Relaxed crystal structures

BaAg (Pnma), relaxed in PBEsol:
{"group": "Pnma", "cell": {"a": 8.574, "b": 4.868, "c": 6.507}, "sites": [["Ba", "4c", 0.1796, 0.25, 0.6277], ["Ag", "4c", 0.0331, 0.25, 0.1123]]}

Sr2PdAg (Amm2), relaxed in r2SCAN:
{"group": "Amm2", "cell": {"a": 4.634, "b": 4.344, "c": 11.636}, "sites": [["Sr", "2a", 0, 0, 0.139], ["Sr", "2b", 0.5, 0, 0.8611], ["Ag", "2a", 0, 0, 0.4316], ["Pd", "2b", 0.5, 0, 0.5704]]}

Ra2PdAg (Amm2), relaxed in r2SCAN:
{"group": "Amm2", "cell": {"a": 4.853, "b": 4.68, "c": 12.651}, "sites": [["Ra", "2a", 0, 0, 0.137], ["Ra", "2b", 0.5, 0, 0.8629], ["Ag", "2a", 0, 0, 0.4365], ["Pd", "2b", 0.5, 0, 0.5632]]}

Ba2PtAg (P21/m), relaxed in r2SCAN:
{"group": "P2_1/m", "cell": {"a": 9.095, "b": 4.78, "c": 6.464, "beta": 110.26}, "sites": [["Ba", "2e", 0.2884, 0.25, 0.2688], ["Ba", "2e", 0.8417, 0.25, 0.2741], ["Pt", "2e", 0.042, 0.75, 0.1757], ["Ag", "2e", 0.5326, 0.75, 0.1286]]}

Ba4RhPdAg2 (Pm), relaxed in r2SCAN:
{"group": "Pm", "cell": {"a": 9.065, "b": 4.745, "c": 6.482, "beta": 110.68}, "sites": [["Ba", "1a", 0.302, 0, 0.272], ["Ba", "1b", 0.7255, 0.5, 0.7351], ["Ba", "1a", 0.8486, 0, 0.2864], ["Ba", "1b", 0.1684, 0.5, 0.7329], ["Pd", "1b", 0.046, 0.5, 0.1579], ["Rh", "1a", 0.9777, 0, 0.8531], ["Ag", "1b", 0.5433, 0.5, 0.1303], ["Ag", "1a", 0.479, 0, 0.8727]]}

Ba2PdAg (P21/m), relaxed in r2SCAN:
{"group": "P2_1/m", "cell": {"a": 9.095, "b": 4.809, "c": 6.533, "beta": 110.21}, "sites": [["Ba", "2e", 0.2971, 0.25, 0.2711], ["Ba", "2e", 0.8357, 0.25, 0.2725], ["Pd", "2e", 0.0361, 0.75, 0.1525], ["Ag", "2e", 0.533, 0.75, 0.1299]]}
